Relaxed point defects in La2Ti3O9 (C2/m)

Each is one defect in a periodic cell, named by the atoms that it adds and removes. Nearby atoms may have rearranged, and its site needn't be the most stable one. Unless it was free, the lattice is the bulk crystal's, which may come from another functional.

V in place of one Ti atom (La12O54Ti17V, charge +1), relaxed in r2SCAN:
84
Lattice="-5.4667 0 7.8039 -8.2038 8.1947 -0.0012 -8.2038 -8.1947 -0.0012" pbc="T T T"
O -8.213 -5.464 0.002
O -10.737 -2.73 0.011
La -8.194 -2.743 -0.002
O -2.539 0.002 0.027
O -10.739 2.731 0.012
La -8.198 2.782 0.01
O -8.213 5.458 0.002
Ti -5.409 -2.73 1.806
Ti -13.608 0.002 1.799
Ti -5.407 2.735 1.807
Ti -8.199 -5.466 1.907
Ti -11.002 -2.725 1.86
Ti -2.796 0.001 1.881
Ti -11.003 2.727 1.86
Ti -8.198 5.474 1.911
O -6.903 -4.029 2.006
O -9.512 -1.42 2.046
O -6.881 -1.412 1.994
O -15.087 -1.306 2.019
Ti -8.197 0.006 1.962
O -15.083 1.311 2.029
O -9.518 1.416 2.048
O -6.883 1.412 1.987
O -6.904 4.029 2.009
O -9.524 -6.875 2.103
O -12.32 -4.096 2.145
O -9.547 -4.07 2.127
O -12.311 -1.358 2.125
O -4.103 -1.376 2.15
O -12.311 1.359 2.13
O -4.104 1.377 2.147
O -12.321 4.096 2.148
O -9.543 4.066 2.124
O -9.53 6.872 2.103
La -10.941 -5.46 3.882
O -16.303 -2.719 3.919
La -13.68 -2.709 3.881
O -10.95 -2.691 3.905
La -8.186 -2.726 3.904
O -5.559 -2.74 3.9
La -16.375 0.003 3.911
O -13.718 -0.007 3.929
La -10.992 0.002 3.922
O -8.134 0.001 3.875
La -5.472 0.003 3.883
O -2.746 0.002 3.911
O -16.299 2.726 3.923
La -13.686 2.724 3.873
O -10.953 2.691 3.91
La -8.182 2.731 3.908
O -5.558 2.725 3.897
La -10.942 5.465 3.881
O -12.351 -6.872 5.72
O -9.553 -4.087 5.661
O -12.337 -4.05 5.699
O -17.752 -1.369 5.656
O -12.381 -1.371 5.739
O -9.571 -1.347 5.655
O -17.756 1.374 5.658
O -12.385 1.354 5.736
O -9.57 1.351 5.655
O -12.34 4.038 5.707
O -9.554 4.095 5.662
O -12.347 6.864 5.717
O -14.961 -4.001 5.789
O -14.951 -1.355 5.796
O -6.798 -1.32 5.773
O -14.961 1.339 5.794
O -6.796 1.314 5.777
O -14.953 3.988 5.804
Ti -13.671 -5.463 5.882
Ti -10.882 -2.715 5.919
Ti -19.062 0.003 5.92
V -13.717 0.016 5.941
Ti -10.873 2.733 5.921
Ti -13.673 5.472 5.88
Ti -16.475 -2.753 5.977
Ti -8.268 0.003 6.007
Ti -16.486 2.769 5.976
O -13.663 -0.008 7.716
La -13.663 -8.189 7.793
O -11.124 -2.733 7.771
O -19.336 -0.001 7.775
O -11.126 2.725 7.771

V in place of one Ti atom (La12O54Ti17V, charge -1, atomic moments summing to 1.8 μB), loosely relaxed in r2SCAN:
84
Lattice="-5.4667 0 7.8039 -8.2038 8.1947 -0.0012 -8.2038 -8.1947 -0.0012" pbc="T T T"
O -8.254 -5.578 0.005
O -10.695 -2.692 0.023
O -8.25 -0.068 0.008
O -2.575 0.111 0.017
O -10.772 2.794 0.011
Ti -5.403 -2.738 1.819
Ti -13.636 -0.014 1.823
Ti -5.422 2.733 1.822
Ti -8.206 -5.453 1.902
Ti -11 -2.721 1.854
Ti -8.22 -0.011 1.91
Ti -2.793 0.017 1.865
Ti -11.016 2.731 1.861
Ti -8.204 5.446 1.896
O -9.409 7.003 1.893
O -12.3 -4.102 2.016
O -6.805 -4.131 1.986
O -9.442 -3.949 2.046
O -6.978 -1.499 1.972
O -15.192 1.222 2.044
O -12.336 1.383 2.044
O -6.834 1.376 1.997
O -9.465 1.491 1.975
O -14.999 -1.399 2.067
O -4.103 -1.366 2.072
O -6.929 4.011 2.128
O -9.626 -6.761 2.23
O -12.306 -1.347 2.168
O -4.123 1.358 2.197
O -12.309 4.114 2.242
O -9.595 4.138 2.152
O -9.624 -1.32 2.256
O -13.663 -5.375 3.899
La -10.959 -5.437 3.895
O -11.058 -2.897 3.917
La -13.684 -2.737 3.879
La -8.167 -2.736 3.921
O -16.47 -2.601 3.887
O -5.606 -2.603 3.888
La -16.4 -0.015 3.927
La -10.988 0.027 3.93
La -5.477 0.002 3.89
O -13.688 0.097 3.913
O -8.088 0.081 3.903
O -10.907 2.562 3.878
La -13.691 2.71 3.89
La -8.212 2.72 3.929
O -16.292 2.815 3.907
La -10.909 5.48 3.911
O -10.9 7.996 3.898
O -9.558 -1.359 5.548
O -12.259 4.173 5.528
O -12.286 -6.795 5.609
O -17.796 1.386 5.582
O -9.569 4.098 5.603
O -15.096 -4.148 5.698
O -9.564 -4.089 5.674
O -14.94 -1.529 5.729
O -12.275 -1.325 5.685
O -9.575 1.358 5.726
O -17.78 -1.361 5.806
O -6.719 1.243 5.758
O -15.086 1.345 5.795
O -12.432 1.552 5.834
O -14.907 3.985 5.778
O -12.445 6.977 5.806
Ti -13.681 -5.448 5.89
O -12.455 -3.966 5.898
Ti -10.88 -2.702 5.92
O -6.857 -1.382 5.852
Ti -19.082 0.007 5.938
V -13.689 0.003 5.883
Ti -10.902 2.739 5.938
Ti -13.671 5.446 5.899
Ti -16.451 -2.717 5.972
Ti -8.26 -0.001 5.976
Ti -16.458 2.708 5.963
O -11.066 -2.679 7.784
La -13.626 -2.649 7.759
La -5.486 -0.012 7.777
O -19.359 0.055 7.79
La -13.702 2.605 7.778
O -11.161 2.851 7.79
O -13.604 5.353 7.799

V in place of one Ti atom (La12O54Ti17V, charge -3, atomic moments summing to 3.6 μB), loosely relaxed in r2SCAN:
84
Lattice="-5.4667 0 7.8039 -8.2038 8.1947 -0.0012 -8.2038 -8.1947 -0.0012" pbc="T T T"
O -10.623 -2.758 0.017
O -8.331 -0.038 0.038
La -0.084 0.006 0.019
O -2.671 0.06 0.011
O -10.735 2.769 0.013
Ti -5.407 -2.739 1.836
Ti -13.629 -0.003 1.836
Ti -5.432 2.743 1.834
O -9.476 6.918 1.849
Ti -8.198 -5.446 1.903
Ti -10.978 -2.728 1.865
O -6.926 -1.462 1.912
Ti -8.225 -0.01 1.895
Ti -2.803 0.007 1.878
O -6.929 1.458 1.907
Ti -10.998 2.728 1.876
Ti -8.193 5.457 1.903
O -12.299 -1.364 2.013
O -12.349 1.401 2.013
O -9.569 -6.824 2.068
O -12.279 -4.132 2.131
O -6.827 -4.098 2.05
O -9.497 -4.024 2.148
O -15.049 -1.347 2.116
O -15.135 1.277 2.084
O -9.559 1.392 2.106
O -9.506 4.044 2.124
O -9.565 -1.386 2.241
O -4.108 -1.367 2.177
O -4.133 1.348 2.198
O -12.28 4.133 2.245
O -6.843 4.099 2.199
La -13.662 -2.721 3.843
La -10.916 -5.441 3.887
O -11.083 -2.734 3.91
La -8.164 -2.747 3.922
O -16.541 -2.588 3.894
O -5.655 -2.644 3.906
O -18.97 -0.12 3.883
La -16.397 -0.009 3.941
O -13.558 0.02 3.871
La -10.983 0.012 3.875
La -5.488 0.002 3.895
O -7.984 0.052 3.919
O -10.978 2.602 3.9
O -16.355 2.735 3.901
La -13.676 2.717 3.863
La -8.196 2.721 3.924
O -5.564 2.652 3.898
La -10.9 5.477 3.915
O -12.297 -6.838 5.594
O -15.036 -4.101 5.637
O -9.544 -4.083 5.613
O -9.554 -1.349 5.56
O -9.544 4.082 5.622
O -12.27 4.152 5.553
O -12.373 -4.051 5.739
O -14.976 -1.482 5.69
O -9.579 1.348 5.661
O -17.796 1.382 5.681
O -15.064 1.378 5.744
O -12.373 6.914 5.67
O -14.921 3.998 5.767
Ti -13.67 -5.455 5.873
Ti -10.881 -2.705 5.907
O -17.777 -1.366 5.857
O -12.303 -1.403 5.856
O -6.809 -1.355 5.919
V -13.679 -0.005 5.873
O -6.729 1.258 5.881
O -12.404 1.509 5.863
Ti -10.906 2.739 5.926
Ti -13.666 5.448 5.9
Ti -16.44 -2.717 5.975
Ti -19.092 0.002 5.961
Ti -8.266 0.002 5.969
Ti -16.446 2.702 5.956
La -13.577 -2.611 7.741
O -13.656 -5.461 7.795
O -11.031 -2.814 7.791
O -19.454 0.028 7.782
La -13.687 2.579 7.767
O -11.134 2.885 7.793
O -13.551 5.361 7.798

V in place of one Ti atom (La12O54Ti17V, charge -2, atomic moments summing to 2.7 μB), loosely relaxed in r2SCAN:
84
Lattice="-5.4667 0 7.8039 -8.2038 8.1947 -0.0012 -8.2038 -8.1947 -0.0012" pbc="T T T"
O -8.254 -5.572 0.002
O -10.673 -2.69 0.022
O -8.266 -0.069 0.043
O -2.58 0.118 0.017
O -10.779 2.829 0.016
O -8.14 5.33 0.002
Ti -5.405 -2.738 1.824
Ti -13.634 -0.01 1.844
Ti -5.43 2.733 1.821
Ti -8.205 -5.446 1.904
Ti -10.993 -2.719 1.859
Ti -8.227 -0.013 1.902
Ti -2.793 0.023 1.863
Ti -11.011 2.734 1.861
Ti -8.202 5.45 1.898
O -9.403 7.013 1.88
O -12.292 -4.109 1.999
O -6.782 -4.15 1.996
O -9.426 -3.941 2.039
O -6.985 -1.523 1.962
O -15.218 1.203 2.014
O -12.341 1.4 2.011
O -6.839 1.38 2.004
O -9.467 1.505 1.984
O -14.993 -1.412 2.057
O -12.299 -1.352 2.131
O -4.101 -1.363 2.067
O -9.638 -6.747 2.226
O -4.131 1.354 2.196
O -6.927 4.014 2.155
O -9.592 4.143 2.172
O -9.623 -1.319 2.278
O -12.299 4.123 2.264
O -13.648 -5.376 3.897
La -10.955 -5.434 3.904
O -11.078 -2.902 3.907
La -13.683 -2.748 3.86
La -8.173 -2.74 3.93
O -16.477 -2.577 3.891
O -5.607 -2.594 3.902
La -16.396 -0.006 3.928
La -11.003 0.02 3.934
La -5.482 -0.006 3.888
O -13.673 0.106 3.862
O -8.069 0.082 3.92
O -10.927 2.545 3.891
La -13.69 2.724 3.877
La -8.226 2.712 3.939
O -16.285 2.806 3.894
La -10.91 5.478 3.917
O -10.894 7.987 3.893
O -9.565 -1.354 5.543
O -12.267 4.168 5.528
O -12.287 -6.798 5.599
O -17.792 1.378 5.579
O -9.568 4.1 5.604
O -15.09 -4.141 5.673
O -9.566 -4.093 5.659
O -14.945 -1.515 5.719
O -12.274 -1.357 5.719
O -9.584 1.353 5.738
O -17.777 -1.358 5.819
O -6.711 1.243 5.766
O -15.093 1.367 5.822
O -12.425 1.533 5.841
O -14.905 3.987 5.77
O -12.441 6.971 5.81
Ti -13.683 -5.446 5.891
O -12.45 -3.976 5.895
Ti -10.887 -2.703 5.912
O -6.862 -1.387 5.876
Ti -19.083 0.011 5.946
V -13.691 0.006 5.871
Ti -10.912 2.743 5.933
Ti -13.676 5.451 5.905
Ti -16.447 -2.719 5.97
Ti -8.261 0 5.962
Ti -16.451 2.709 5.952
La -13.612 -2.626 7.745
O -11.039 -2.711 7.793
La -5.483 -0.002 7.777
O -19.361 0.063 7.786
La -13.711 2.581 7.778
O -11.175 2.86 7.793

V in place of one Ti atom (La12O54Ti17V, atomic moments summing to 0.9 μB), loosely relaxed in r2SCAN:
84
Lattice="-5.4667 0 7.8039 -8.2038 8.1947 -0.0012 -8.2038 -8.1947 -0.0012" pbc="T T T"
O -8.236 -5.581 0.003
O -10.695 -2.671 0.02
O -2.576 0.1 0.019
O -10.783 2.795 0.016
O -8.146 5.375 -0.001
Ti -5.403 -2.742 1.821
Ti -13.635 -0.016 1.797
Ti -5.415 2.735 1.815
Ti -8.204 -5.463 1.907
Ti -11.002 -2.714 1.856
O -6.99 -1.494 1.942
Ti -8.213 -0.003 1.946
Ti -2.799 0.017 1.872
O -9.448 1.501 1.936
Ti -11.021 2.729 1.864
Ti -8.206 5.457 1.903
O -9.412 7.002 1.91
O -12.301 -4.101 2.017
O -6.81 -4.122 1.974
O -9.439 -3.948 2.015
O -6.832 1.363 1.97
O -14.995 -1.386 2.091
O -4.099 -1.369 2.077
O -15.167 1.227 2.061
O -12.335 1.372 2.07
O -6.942 4 2.098
O -9.614 -6.765 2.221
O -12.314 -1.348 2.182
O -9.619 -1.306 2.217
O -4.115 1.366 2.203
O -12.311 4.11 2.24
O -9.593 4.141 2.162
O -13.695 -5.38 3.889
La -10.947 -5.429 3.899
O -11.029 -2.89 3.908
La -13.679 -2.734 3.88
La -8.182 -2.743 3.921
O -16.439 -2.611 3.907
O -5.615 -2.615 3.885
La -16.391 -0.011 3.927
La -10.995 0.013 3.929
La -5.479 -0.006 3.88
O -8.107 0.082 3.876
O -10.91 2.546 3.889
La -13.7 2.708 3.891
La -8.211 2.725 3.937
O -16.299 2.828 3.907
La -10.919 5.471 3.91
O -10.896 8.003 3.898
O -13.684 0.094 3.975
O -12.274 4.158 5.538
O -12.295 -6.804 5.599
O -9.564 -1.352 5.554
O -17.792 1.384 5.586
O -9.568 4.099 5.623
O -15.074 -4.123 5.725
O -9.562 -4.086 5.694
O -14.918 -1.493 5.745
O -12.292 -1.334 5.678
O -9.585 1.352 5.732
O -17.772 -1.357 5.797
O -6.856 -1.365 5.84
O -6.733 1.247 5.751
O -15.073 1.356 5.801
O -12.457 1.524 5.85
O -14.909 3.987 5.799
O -12.435 6.969 5.796
Ti -13.677 -5.461 5.884
O -12.443 -3.977 5.875
Ti -10.873 -2.71 5.925
Ti -19.08 0.005 5.924
V -13.691 0 5.898
Ti -10.892 2.747 5.934
Ti -13.68 5.459 5.891
Ti -16.458 -2.73 5.979
Ti -8.269 0.003 5.992
Ti -16.468 2.713 5.967
O -13.707 -0.071 7.722
La -13.63 -2.732 7.778
O -11.073 -2.682 7.783
O -19.361 0.048 7.786
La -5.495 -0.018 7.773
La -13.696 2.684 7.795
O -11.162 2.837 7.779

One interstitial Cl atom (ClLa12O54Ti18, charge -1), loosely relaxed in r2SCAN:
85
Lattice="-5.4667 0 7.8039 -8.2038 8.1947 -0.0012 -8.2038 -8.1947 -0.0012" pbc="T T T"
O -10.765 -2.849 0.043
La -8.228 -2.761 0.012
Cl -11.619 0.008 0.021
O -8.162 0.011 0.008
O -2.644 0.003 0.031
La -0.14 0.009 0.04
O -10.758 2.845 0.042
La -8.221 2.773 0.012
Ti -13.528 0.001 1.704
Ti -5.421 -2.736 1.822
Ti -5.422 2.735 1.826
Ti -8.158 -5.482 1.915
Ti -10.99 -2.759 1.902
Ti -8.194 0 1.904
Ti -2.828 -0.002 1.926
Ti -10.989 2.748 1.903
Ti -8.159 5.486 1.912
O -6.907 -4.011 1.979
O -6.884 -1.406 2.045
O -15.055 -1.32 2.039
O -15.036 1.339 2.034
O -6.916 1.439 2.034
O -6.877 4.043 1.985
O -9.501 -6.885 2.056
O -9.524 -4.069 2.085
O -9.529 -1.427 2.07
O -9.559 1.4 2.11
O -9.496 4.042 2.068
O -12.331 4.102 2.12
O -9.518 6.868 2.069
O -12.324 -4.109 2.152
O -4.117 -1.38 2.158
O -4.124 1.374 2.153
O -12.351 -1.408 2.321
O -12.345 1.4 2.341
La -10.931 -5.477 3.907
O -16.303 -2.77 3.895
O -10.876 -2.782 3.914
O -5.562 -2.761 3.901
La -13.707 -2.725 3.9
La -8.182 -2.737 3.924
La -16.365 0.002 3.888
O -13.843 -0.01 3.945
La -10.924 -0.009 3.913
O -8.136 -0.009 3.915
La -5.475 0.002 3.917
O -2.73 0.009 3.874
La -13.7 2.727 3.901
La -8.184 2.735 3.924
O -5.578 2.734 3.901
O -16.297 2.766 3.892
O -10.893 2.842 3.915
La -10.932 5.472 3.904
O -17.787 -1.424 5.504
O -17.784 1.427 5.508
O -12.308 -6.848 5.648
O -12.306 1.377 5.646
O -9.556 1.373 5.643
O -12.301 6.835 5.63
O -9.568 -4.105 5.697
O -12.36 -4.039 5.719
O -12.329 -1.401 5.672
O -9.56 -1.368 5.67
O -9.57 4.108 5.715
O -15.004 -4.061 5.785
O -14.98 -1.448 5.849
O -6.767 -1.29 5.809
O -6.772 1.296 5.819
O -14.962 1.467 5.84
O -12.383 4.013 5.765
O -15.018 4.079 5.786
Ti -13.649 -5.488 5.889
Ti -10.88 -2.738 5.936
Ti -13.668 0.003 5.878
Ti -10.877 2.738 5.936
Ti -13.649 5.49 5.89
Ti -16.448 -2.758 6.006
Ti -18.978 0.001 6.02
Ti -8.288 0.002 5.994
Ti -16.445 2.763 6.007
O -13.65 -5.459 7.795
O -11.147 -2.705 7.783
O -19.723 -0.017 7.754
O -11.137 2.685 7.785
O -13.654 5.473 7.797

One interstitial Cl atom (ClLa12O54Ti18, charge +1), loosely relaxed in r2SCAN:
85
Lattice="-5.4667 0 7.8039 -8.2038 8.1947 -0.0012 -8.2038 -8.1947 -0.0012" pbc="T T T"
O -10.762 -2.865 0.047
O -2.529 -0.041 0.041
O -10.826 2.732 0.022
La -8.262 2.698 0.058
Cl -13.843 2.512 0.304
O -14.751 1.68 1.454
Ti -5.468 -2.742 1.844
Ti -5.426 2.698 1.836
O -9.245 -7.098 1.945
Ti -8.354 -5.437 1.928
Ti -11.01 -2.812 1.909
O -9.395 -1.595 1.914
Ti -13.584 -0.123 1.856
Ti -2.822 -0.071 1.906
Ti -8.217 -0.038 1.926
Ti -11.052 2.676 1.903
Ti -8.238 5.417 1.926
O -7.102 -3.875 1.981
O -15.257 -1.117 1.993
O -4.073 1.386 2.041
O -9.434 3.937 1.959
O -12.329 -1.406 2.147
O -6.775 -1.299 2.082
O -9.585 1.318 2.058
O -6.962 1.49 2.089
O -6.807 4.136 2.059
O -12.347 -4.096 2.209
O -4.126 -1.38 2.202
O -12.308 4.114 2.172
O -9.653 6.726 2.18
O -9.709 -4.257 2.307
O -12.272 1.279 2.291
O -13.966 0.058 3.834
O -16.175 2.484 3.807
O -10.945 -8.026 3.884
La -13.741 -2.797 3.914
O -5.586 -2.821 3.897
La -8.201 -2.715 3.95
O -10.88 -2.577 3.896
O -8.277 -0.1 3.897
La -10.912 -0.026 3.947
La -5.508 -0.016 3.89
O -5.47 2.644 3.914
La -13.7 2.701 3.934
La -8.233 2.719 3.941
O -10.828 2.839 3.885
La -10.972 5.396 3.914
O -8.173 5.412 3.897
La -11.075 -5.525 4.016
La -16.475 -0.075 3.982
O -12.29 1.318 5.548
O -9.604 -4.17 5.568
O -17.781 -1.405 5.621
O -12.296 6.766 5.577
O -12.359 -4.093 5.672
O -15.009 -4.029 5.69
O -12.397 -1.444 5.678
O -17.782 1.334 5.72
O -9.594 1.334 5.684
O -6.901 1.362 5.715
O -15.032 -1.4 5.827
O -9.552 -1.404 5.792
O -6.737 -1.245 5.766
O -12.45 3.94 5.77
O -15.105 4.103 5.764
O -9.609 4.089 5.766
O -12.477 -7.003 5.875
Ti -13.766 -5.505 5.948
Ti -10.882 -2.75 5.932
Ti -13.701 -0.013 5.907
O -14.909 1.499 5.905
Ti -13.711 5.416 5.883
Ti -16.503 -2.786 6.022
Ti -19.105 -0.08 5.98
Ti -8.288 -0.017 6.037
Ti -16.479 2.692 6.012
Ti -10.903 2.684 5.969
O -13.896 -5.281 7.8
La -13.669 -2.705 7.759
O -11.138 -2.703 7.78
O -19.273 -0.29 7.786
O -13.592 0.033 7.786
O -11.199 2.653 7.793
O -13.673 5.524 7.791
La -13.689 8.082 7.8

One interstitial Cl atom (ClLa12O54Ti18, charge +3), loosely relaxed in r2SCAN:
85
Lattice="-5.4667 0 7.8039 -8.2038 8.1947 -0.0012 -8.2038 -8.1947 -0.0012" pbc="T T T"
O -8.238 -5.483 0.01
O -10.473 -2.698 0.013
O -5.451 -2.731 0.003
O -8.245 0.013 0.007
O -2.583 0.044 0.003
O -10.787 2.684 0.003
O -8.074 5.464 0.004
La -0.081 -0.034 0.068
La -8.29 2.781 0.063
Cl -13.186 -2.735 0.59
O -12.477 -3.916 1.408
O -12.511 -1.582 1.484
O -6.913 -4.025 1.936
Ti -10.727 -2.724 1.933
Ti -5.38 -2.725 1.872
O -6.961 -1.487 1.922
Ti -2.793 0 1.887
Ti -13.674 0.141 1.891
Ti -5.484 2.592 1.882
Ti -10.992 2.746 1.885
O -9.388 -6.952 2.03
Ti -8.181 -5.466 1.965
Ti -8.191 0.002 1.967
O -9.385 1.487 2.037
O -9.557 4.074 1.97
Ti -8.218 5.469 1.965
O -9.576 6.843 1.995
O -15.158 -1.252 2.118
O -12.17 1.238 2.081
O -6.751 1.3 2.118
O -14.96 1.411 2.124
O -3.96 1.518 2.075
O -6.935 3.989 2.124
O -9.581 -4.107 2.188
O -9.631 -1.314 2.23
O -4.144 -1.318 2.203
O -12.324 4.076 2.208
O -11.303 -2.77 3.733
O -13.449 -5.293 3.811
O -13.441 -0.185 3.799
O -5.624 -2.724 3.896
O -19.053 0.047 3.888
O -8.083 -0.036 3.898
O -10.833 2.709 3.89
O -16.317 2.754 3.897
O -8.321 5.442 3.915
La -10.892 5.467 3.937
La -10.954 -5.537 4.036
La -13.732 -2.73 3.956
La -8.069 -2.727 3.997
La -16.442 -0.02 3.989
La -5.467 -0.037 3.961
La -10.957 0.087 4.036
La -13.675 2.783 3.952
La -8.24 2.763 3.99
O -9.555 -1.387 5.543
O -9.551 -4.074 5.554
O -14.983 -1.402 5.638
O -12.289 4.093 5.624
O -12.28 6.826 5.624
O -12.389 -6.906 5.706
O -14.977 -4.047 5.665
O -9.604 1.33 5.707
O -17.811 1.405 5.717
O -15.016 1.361 5.659
O -12.386 1.43 5.681
O -6.822 1.38 5.666
O -17.742 -1.346 5.78
O -14.936 4.017 5.843
O -9.542 4.085 5.816
O -12.316 -4.051 5.865
O -12.32 -1.422 5.854
O -6.723 -1.274 5.855
Ti -13.666 -5.468 5.962
Ti -16.415 -2.727 6.046
Ti -10.842 -2.731 5.999
Ti -19.087 -0.022 6.003
Ti -13.669 0.001 5.964
Ti -8.271 0.02 5.992
Ti -16.475 2.717 5.992
Ti -10.89 2.756 6.002
Ti -13.631 5.468 5.951
La -13.477 -2.751 7.771
O -19.474 -0.042 7.799
O -11.292 2.746 7.791

One interstitial Cl atom (ClLa12O54Ti18, atomic moments summing to 0.8 μB), loosely relaxed in r2SCAN:
85
Lattice="-5.4667 0 7.8039 -8.2038 8.1947 -0.0012 -8.2038 -8.1947 -0.0012" pbc="T T T"
La -8.225 -8.133 0.018
O -8.252 -5.392 0.001
O -10.756 -2.796 0.026
O -2.548 -0.031 0.028
Cl -11.123 0.119 0.043
O -8.122 0.088 0.001
O -10.846 2.548 0.028
O -8.155 5.604 0.007
Ti -5.429 -2.707 1.825
Ti -13.58 0.016 1.799
Ti -5.435 2.739 1.825
Ti -8.199 -5.448 1.904
Ti -10.995 -2.769 1.889
Ti -8.2 0.011 1.917
Ti -2.816 0.004 1.879
Ti -11.005 2.759 1.921
O -9.459 3.955 1.861
Ti -8.191 5.493 1.899
O -9.454 -6.954 2.044
O -7.012 -3.935 1.969
O -9.383 -1.554 1.956
O -15.027 1.376 1.988
O -4.123 1.368 2.042
O -6.827 4.108 2.029
O -12.354 -1.404 2.129
O -15.154 -1.266 2.103
O -6.775 -1.319 2.061
O -6.961 1.488 2.09
O -12.326 4.098 2.057
O -9.641 -4.178 2.225
O -12.323 -4.1 2.191
O -4.104 -1.389 2.212
O -9.583 1.334 2.244
O -9.594 6.804 2.19
O -12.34 1.392 2.337
O -11.02 -8.046 3.897
La -10.973 -5.494 3.899
La -13.704 -2.707 3.876
La -8.189 -2.698 3.915
O -10.907 -2.557 3.901
O -13.777 -0.082 3.903
O -8.184 -0.134 3.919
La -16.374 0.018 3.918
La -10.925 -0.021 3.92
La -5.486 0.029 3.893
O -16.252 2.697 3.922
La -13.687 2.747 3.897
O -5.494 2.652 3.901
La -8.199 2.751 3.925
O -10.869 2.98 3.898
O -13.793 5.313 3.913
O -8.221 5.302 3.9
La -10.922 5.489 3.899
O -12.284 -4.131 5.634
O -9.572 -4.093 5.586
O -17.78 -1.362 5.551
O -12.256 1.317 5.553
O -17.842 1.426 5.612
O -9.572 1.372 5.602
O -12.276 6.761 5.568
O -12.453 -6.972 5.845
O -14.943 -3.989 5.76
O -12.422 -1.498 5.799
O -15.042 -1.388 5.754
O -9.568 -1.361 5.78
O -6.709 -1.236 5.778
O -6.872 1.385 5.754
O -14.902 1.496 5.777
O -12.469 3.932 5.838
O -9.591 4.112 5.825
Ti -13.682 -5.455 5.883
Ti -10.874 -2.727 5.947
Ti -19.069 0.013 5.943
Ti -13.666 0.019 5.877
O -15.098 4.118 5.935
Ti -13.662 5.497 5.905
Ti -16.473 -2.731 5.982
Ti -8.271 0.015 5.987
Ti -10.878 2.741 5.957
Ti -16.464 2.783 5.951
O -11.132 -2.776 7.788
La -13.672 -2.69 7.783
O -19.488 -0.14 7.779
O -11.174 2.636 7.791
La -13.701 2.761 7.793

One interstitial Cl atom (ClLa12O54Ti18, charge +2, atomic moments summing to 0.9 μB), loosely relaxed in r2SCAN:
85
Lattice="-5.4667 0 7.8039 -8.2038 8.1947 -0.0012 -8.2038 -8.1947 -0.0012" pbc="T T T"
O -10.639 -2.751 0.027
O -8.089 -0.05 0.015
La -16.332 -0.036 0.029
O -10.808 2.846 0.032
O -8.286 5.348 0.004
La -8.142 -2.766 0.066
Cl -13.507 -2.86 0.345
O -12.723 -3.711 1.491
O -14.881 -1.524 1.843
Ti -2.745 0.008 1.844
Ti -8.207 -5.482 1.944
Ti -5.363 -2.73 1.851
Ti -10.892 -2.604 1.924
Ti -8.17 0.006 1.95
Ti -13.549 0.055 1.86
O -9.347 1.567 1.887
Ti -5.485 2.578 1.877
Ti -10.988 2.778 1.903
O -6.817 -4.111 1.971
O -9.463 -3.999 2.029
O -4.06 -1.355 2.038
O -15.194 1.165 1.959
O -7.113 3.829 2.02
Ti -8.259 5.397 1.957
O -9.323 7.047 1.972
O -6.942 -1.503 2.071
O -4.006 1.456 2.088
O -9.59 -6.783 2.239
O -9.566 -1.343 2.16
O -6.707 1.247 2.234
O -12.308 1.417 2.156
O -9.696 4.233 2.2
O -12.208 -1.24 2.267
O -12.321 4.093 2.251
O -13.422 -5.184 3.77
O -11.146 -3.086 3.765
La -13.668 -2.697 3.944
O -16.314 -2.584 3.877
O -5.474 -2.64 3.906
La -5.4 -0.079 3.937
O -13.882 0.038 3.878
O -8.292 0.072 3.89
O -10.784 2.587 3.899
La -13.7 2.727 3.906
O -16.249 2.751 3.898
O -10.985 8.035 3.913
La -10.912 -5.526 3.959
La -8.119 -2.771 3.96
La -16.394 0.012 3.962
La -10.915 0.07 3.981
La -8.217 2.703 3.98
La -10.95 5.474 3.987
O -9.587 -4.111 5.645
O -9.54 -1.416 5.56
O -12.233 -1.331 5.564
O -6.753 1.322 5.58
O -17.748 1.372 5.605
O -12.319 4.068 5.648
O -12.314 -6.834 5.656
O -15.055 -4.131 5.655
O -17.715 -1.358 5.742
O -6.789 -1.323 5.722
O -12.369 1.429 5.664
O -14.981 4.036 5.745
O -9.574 4.116 5.672
O -14.87 -1.501 5.843
O -9.555 1.345 5.82
Ti -13.661 -5.469 5.937
Ti -13.667 -0.012 5.931
O -15.002 1.398 5.89
Ti -13.674 5.445 5.95
O -12.333 6.875 5.92
O -12.443 -3.942 5.953
Ti -16.41 -2.761 6.024
Ti -10.882 -2.732 5.984
Ti -19.026 -0.01 5.979
Ti -8.238 -0.018 5.975
Ti -16.476 2.74 6.015
Ti -10.87 2.695 5.987
O -13.744 -5.574 7.787
O -11.048 -2.625 7.792
O -19.223 0.114 7.8
O -7.913 0.067 7.797
O -11.236 2.589 7.793
La -13.724 2.709 7.771
